Relaxed structures: I4/mmm WSi2(001) on P21/c TaON(11-1)

4 cells of WSi2(001) on 1 of TaON(11-1), with [010] along [101]; the film is strained by +2.6% and −1.5% in the plane and −0.1% along its normal. The learned potential PET-MAD placed the film on the substrate, for up to three pairs of terminations. DFT then relaxed up to 6 Å on each side of the interface, with the rest of the substrate held and the rest of the film rigid, and the same atoms of each slab alone.

The interface (24 N, 24 O, 24 Si, 24 Ta and 12 W atoms), relaxed in r2SCAN+rVV10:
108
Lattice="6.5438 0 0 3.1038 6.3443 0 0 0 43.2" pbc="T T F"
O 4.089 2.143 6.918
N 1.186 1.317 7.215
N 5.754 4.385 7.26
O 5.665 0.135 7.674
Ta 5.869 2.36 7.684
Ta 4.271 5.789 7.927
O 2.901 4.214 7.966
Ta 7.475 5.063 8.231
Ta 2.66 2.187 8.262
N 3.007 0.143 8.697
N 7.354 3.153 8.934
O 4.774 2.341 9.283
O 3.967 6.031 9.858
N 7.826 5.365 10.248
N 2.562 2.02 10.433
Ta 5.969 6.264 10.738
O 5.7 4.272 10.948
Ta 7.719 3.397 10.979
Ta 4.399 2.723 11.205
O 6.407 1.862 11.29
Ta 9.214 6.247 11.477
N 3.019 4.136 11.733
N 4.255 0.787 11.961
O 1.554 0.071 12.292
O 7.421 3.72 12.965
N 4.733 3.007 13.299
N 9.066 6.002 13.529
Ta 2.867 3.895 13.786
O 2.597 1.918 14.017
Ta 4.587 1.079 14.06
Ta 1.284 0.357 14.262
O 6.378 5.863 14.305
Ta 6.108 3.886 14.536
N 6.453 1.779 14.793
N 4.242 4.774 15.023
O 8.098 4.061 15.357
O 4.317 1.366 16.03
N 1.629 0.652 16.364
N 5.963 3.648 16.594
Ta 6.307 1.541 16.851
Ta 4.587 5.069 17.125
O 9.141 5.908 17.082
Ta 7.828 4.348 17.327
O 3.274 3.509 17.37
Ta 3.004 1.532 17.601
N 6.453 5.769 17.858
N 7.683 2.42 18.088
O 4.994 1.707 18.422
O 4.317 5.356 19.095
N 8.177 4.625 19.427
N 2.856 1.295 19.662
Ta 6.316 5.521 19.905
Ta 1.476 2.705 20.201
O 6.038 3.552 20.163
O 6.706 1.144 20.419
Ta 4.725 1.97 20.4
Ta 2.989 5.521 20.652
N 3.35 3.406 20.948
N 4.575 0.048 21.153
O 4.995 5.713 21.474
O 7.75 2.957 22.186
N 5.103 2.248 22.492
N 2.882 5.303 22.709
Ta 3.173 3.146 22.96
O 2.945 1.194 23.244
Ta 4.966 0.334 23.315
Ta 4.748 5.95 23.391
O 6.669 5.157 23.56
Ta 6.392 3.07 23.809
N 6.965 1.055 24.144
N 4.528 4.041 24.287
O 1.788 3.488 24.501
Si 1.018 0.939 25.894
Si 4.573 0.959 25.902
Si 4.404 4.145 26.034
Si 7.864 4.086 26.028
W 6.13 2.582 27.185
W 5.949 5.764 27.239
W 2.848 2.495 27.303
W 9.25 5.713 27.278
Si 1.222 0.951 28.528
Si 4.519 0.952 28.506
Si 4.396 4.141 28.549
Si 7.643 4.155 28.543
Si 2.817 2.543 29.836
Si 6.089 2.543 29.836
Si 6 5.729 29.823
Si 9.277 5.713 29.844
W 1.221 0.962 31.134
W 4.493 0.962 31.134
W 4.409 4.134 31.134
W 7.681 4.134 31.134
Si 2.816 2.547 32.42
Si 6.088 2.547 32.42
Si 6.004 5.719 32.42
Si 9.276 5.719 32.42
Si 1.224 0.961 33.721
Si 4.496 0.961 33.721
Si 4.412 4.133 33.721
Si 7.684 4.133 33.721
W 2.816 2.549 34.972
W 6.088 2.549 34.972
W 6.004 5.721 34.972
W 9.276 5.721 34.972
Si 1.225 0.961 36.237
Si 4.497 0.961 36.237
Si 4.413 4.133 36.237
Si 7.685 4.133 36.237

The slab of P21/c TaON(11-1) alone (24 N, 24 O and 24 Ta atoms), relaxed in r2SCAN+rVV10:
72
Lattice="6.5438 0 0 3.1038 6.3443 0 0 0 30.72" pbc="T T F"
O 4.089 2.143 6.585
N 1.186 1.317 6.883
N 5.754 4.385 6.927
O 5.665 0.135 7.341
Ta 5.869 2.36 7.352
O 2.901 4.214 7.634
Ta 4.271 5.789 7.595
Ta 2.66 2.187 7.93
Ta 7.475 5.063 7.898
N 3.007 0.143 8.364
N 7.354 3.153 8.602
O 4.774 2.341 8.95
O 3.967 6.031 9.526
N 7.826 5.365 9.915
N 2.562 2.02 10.1
Ta 5.969 6.264 10.405
Ta 7.719 3.397 10.646
O 5.7 4.272 10.615
Ta 4.399 2.723 10.872
O 6.407 1.862 10.958
Ta 9.214 6.247 11.145
N 3.019 4.136 11.401
N 4.255 0.787 11.628
O 1.554 0.071 11.96
O 7.421 3.72 12.632
N 4.733 3.007 12.966
N 9.066 6.002 13.197
Ta 2.867 3.895 13.454
Ta 4.587 1.079 13.727
O 2.597 1.918 13.684
Ta 1.284 0.357 13.929
O 6.378 5.863 13.972
Ta 6.108 3.886 14.203
N 6.453 1.779 14.46
N 4.242 4.774 14.691
O 8.098 4.061 15.025
O 4.317 1.366 15.697
N 1.629 0.652 16.031
N 5.963 3.648 16.262
Ta 6.307 1.541 16.519
O 9.141 5.908 16.749
Ta 4.587 5.069 16.792
O 3.274 3.509 17.037
Ta 7.828 4.348 16.994
Ta 3.004 1.532 17.268
N 6.453 5.769 17.525
N 7.683 2.42 17.755
O 4.994 1.707 18.089
O 4.317 5.356 18.762
N 8.168 4.649 19.085
N 2.854 1.284 19.327
Ta 6.31 5.528 19.569
Ta 1.472 2.706 19.84
O 6.009 3.567 19.766
O 6.716 1.155 20.113
Ta 4.7 2.027 20.086
Ta 3.009 5.501 20.323
N 3.307 3.412 20.61
N 4.589 0.054 20.817
O 5.014 5.719 21.189
O 7.649 3.094 21.772
N 5.046 2.288 22.127
N 2.869 5.281 22.366
Ta 4.92 0.354 22.812
Ta 3.177 3.249 22.788
O 2.946 1.204 23.03
Ta 4.714 5.971 23.115
Ta 6.524 3.063 23.366
O 6.744 5.304 23.405
N 6.644 1.047 23.771
N 4.685 4.102 23.854
O 1.784 3.274 24.14

The strained slab of I4/mmm WSi2(001) alone (24 Si and 12 W atoms), relaxed in r2SCAN+rVV10:
36
Lattice="6.5438 0 0 3.1038 6.3443 0 0 0 24" pbc="T T F"
Si 1.232 0.879 6.886
Si 4.503 0.879 6.886
Si 4.42 4.051 6.886
Si 7.691 4.051 6.886
W 2.826 2.465 8.135
W 6.098 2.465 8.135
W 6.013 5.637 8.135
W 9.285 5.637 8.135
Si 1.232 0.879 9.402
Si 4.504 0.879 9.402
Si 4.42 4.051 9.402
Si 7.691 4.051 9.402
Si 2.825 2.466 10.697
Si 6.097 2.466 10.697
Si 6.013 5.638 10.697
Si 9.285 5.638 10.697
W 1.231 0.88 12
W 4.503 0.88 12
W 4.419 4.052 12
W 7.691 4.052 12
Si 2.826 2.465 13.285
Si 6.098 2.465 13.285
Si 6.014 5.637 13.285
Si 9.286 5.637 13.285
Si 1.234 0.879 14.587
Si 4.506 0.879 14.587
Si 4.422 4.052 14.587
Si 7.694 4.052 14.587
W 2.826 2.467 15.837
W 6.098 2.467 15.837
W 6.014 5.639 15.837
W 9.286 5.639 15.837
Si 1.235 0.879 17.103
Si 4.507 0.879 17.103
Si 4.423 4.051 17.103
Si 7.695 4.051 17.103
